Relaxed surfaces of Y8RhSe7 (Cmmm)

Miller indices refer to the conventional cell with roughly a = 16.5 Å, b = 11.6 Å, c = 4.1 Å. A slab's termination, or an adsorbate's site, needn't be the most stable one. Unless it was free, the lattice is the bulk crystal's, which may come from another functional.

A (010) slab (2 Rh, 14 Se and 16 Y atoms), relaxed in r2SCAN with the first 16 atoms held:
32
Lattice="4.0293 0 0 0 16.5088 0 0 0 24.0811" pbc="T T F"
Y 0 0 10.461
Y 0 4.127 10.548
Se 2.015 6.163 10.506
Se 2.015 10.346 10.506
Y 0 12.382 10.548
Se 2.015 2.092 10.59
Y 0 8.254 10.635
Se 2.015 14.417 10.59
Se 0 0 13.446
Y 2.015 2.09 13.446
Se 0 4.168 13.446
Y 2.015 6.423 13.446
Rh 0 8.254 13.446
Y 2.015 10.086 13.446
Se 0 12.341 13.446
Y 2.015 14.419 13.446
Se 0 4.125 7.551
Se 0 8.254 7.557
Se 0 12.384 7.551
Rh 0 0 7.68
Y 2.015 1.838 7.75
Y 2.015 6.17 7.805
Y 2.015 10.339 7.805
Y 2.015 14.671 7.75
Y 0 8.254 16.094
Y 0 0 16.162
Y 0 4.074 16.159
Y 0 12.435 16.159
Se 2.015 2.042 16.519
Se 2.015 14.467 16.519
Se 2.015 6.117 16.568
Se 2.015 10.392 16.568

A (401) slab (4 Rh, 28 Se and 32 Y atoms), relaxed in r2SCAN:
64
Lattice="11.592 0 0 -5.796 11.5358 0 0 0 24.2738" pbc="T T F"
Se 2.954 5.71 7.606
Se 8.638 5.71 7.606
Se 5.796 8.618 7.597
Se -2.872 11.437 7.648
Se 2.872 11.437 7.648
Se 5.796 2.806 7.704
Se 0 8.585 7.696
Rh 0 2.764 7.806
Y 2.687 2.802 7.943
Y 8.905 2.802 7.943
Y 0 0.044 7.962
Y 5.796 5.729 8.02
Y -2.93 8.566 8.018
Y 2.93 8.566 8.018
Y 0 11.439 8.03
Y 0 5.609 8.084
Y 5.796 2.706 10.639
Y 0 2.908 10.564
Y -2.82 5.64 10.649
Y 2.82 5.64 10.649
Y 5.796 8.519 10.551
Y -2.89 11.401 10.634
Y 2.89 11.401 10.634
Se 2.942 2.727 10.745
Se 8.65 2.727 10.745
Rh 0 5.626 10.705
Se 5.796 5.607 10.787
Y 0 8.33 10.804
Se -2.935 8.536 10.758
Se 2.935 8.536 10.758
Se 0 11.346 10.777
Se 5.796 11.419 10.766
Se 0 2.727 13.497
Se 5.796 2.655 13.508
Se 2.935 5.537 13.515
Se 8.657 5.537 13.515
Y 0 5.743 13.47
Se 5.796 8.466 13.487
Se -2.942 11.346 13.529
Se 2.942 11.346 13.529
Y 2.89 2.673 13.64
Y 8.702 2.673 13.64
Y -2.82 8.433 13.625
Rh 0 8.448 13.569
Y 2.82 8.433 13.625
Y 5.796 11.368 13.635
Y 5.796 5.554 13.723
Y 0 11.165 13.71
Y 0 2.634 16.244
Y 0 8.464 16.19
Y 5.796 2.493 16.312
Y 2.93 5.507 16.256
Y 8.662 5.507 16.256
Y 5.796 8.344 16.253
Y -2.687 11.272 16.331
Y 2.687 11.272 16.331
Rh 0 11.309 16.468
Se 2.872 2.636 16.626
Se 8.72 2.636 16.626
Se 0 5.488 16.578
Se 5.796 11.267 16.57
Se 5.796 5.456 16.677
Se -2.954 8.364 16.668
Se 2.954 8.364 16.668

A (130) slab (3 Rh, 21 Se and 24 Y atoms), relaxed in r2SCAN with the first 16 atoms held:
48
Lattice="4.0293 0 0 0 25.4324 0 0 0 26.0788" pbc="T T F"
Se 0 20.053 11.412
Y 0 7.357 11.506
Se 2.015 9.423 11.858
Y 2.015 22.076 11.886
Y 0 11.395 12.362
Se 0 24.112 12.362
Y 2.015 0.714 12.838
Se 2.015 13.368 12.867
Y 0 15.434 13.218
Se 0 2.737 13.312
Y 2.015 4.933 13.826
Se 2.015 17.441 13.82
Rh 0 6.716 14.243
Y 0 19.432 14.243
Y 2.015 8.499 14.661
Se 2.015 21.424 14.666
Se 0 4.187 7.677
Se 2.015 18.995 7.963
Y 0 16.902 8.063
Y 2.015 5.961 8.301
Se 0 8.094 8.532
Y 0 20.861 8.817
Se 2.015 22.885 8.898
Y 2.015 10.05 9.236
Se 0 12.046 9.43
Y 0 24.736 9.711
Se 2.015 1.314 9.897
Y 2.015 14.195 10.066
Y 0 3.3 10.396
Rh 0 16.071 10.467
Y 2.015 17.928 10.919
Se 2.015 5.306 10.953
Se 0 10.733 15.149
Y 0 23.428 15.31
Se 2.015 0.072 15.583
Y 2.015 12.777 15.729
Y 0 2.058 16.069
Se 0 14.802 16.171
Y 2.015 16.83 16.463
Se 2.015 3.966 16.808
Y 0 6.082 16.822
Se 0 18.753 17.165
Y 2.015 21.002 17.491
Se 2.015 8.001 17.775
Y 0 10.089 17.828
Rh 0 22.821 17.991
Y 2.015 24.54 18.267
Se 2.015 11.893 18.42

A (110) slab (2 Rh, 14 Se and 16 Y atoms), relaxed in r2SCAN with the first 18 atoms held:
32
Lattice="4.0293 0 0 0 10.0861 0 0 0 34.2257" pbc="T T F"
Y 0 1.809 12.251
Se 0 6.769 12.299
Y 2.015 8.469 13.493
Se 2.015 3.447 13.558
Se 0 0.094 14.694
Y 0 5.137 14.694
Se 2.015 6.827 15.829
Y 2.015 1.805 15.895
Se 0 3.505 17.089
Y 0 8.465 17.137
Se 2.015 0.165 18.233
Y 2.015 5.351 18.385
Y 0 1.806 19.437
Rh 0 6.849 19.437
Y 2.015 8.348 20.49
Se 2.015 3.448 20.641
Y 0 5.234 21.738
Se 0 0.108 21.786
Y 0 5.083 7.899
Se 2.015 7 8.638
Y 2.015 1.861 8.961
Rh 0 3.387 9.854
Y 0 8.481 10.039
Y 2.015 4.941 10.992
Se 2.015 0.046 11.206
Y 2.015 1.791 23.017
Se 2.015 6.933 23.068
Se 0 3.533 24.164
Y 0 8.643 24.428
Se 2.015 0.21 25.308
Y 2.015 5.297 25.29
Se 0 6.717 26.504
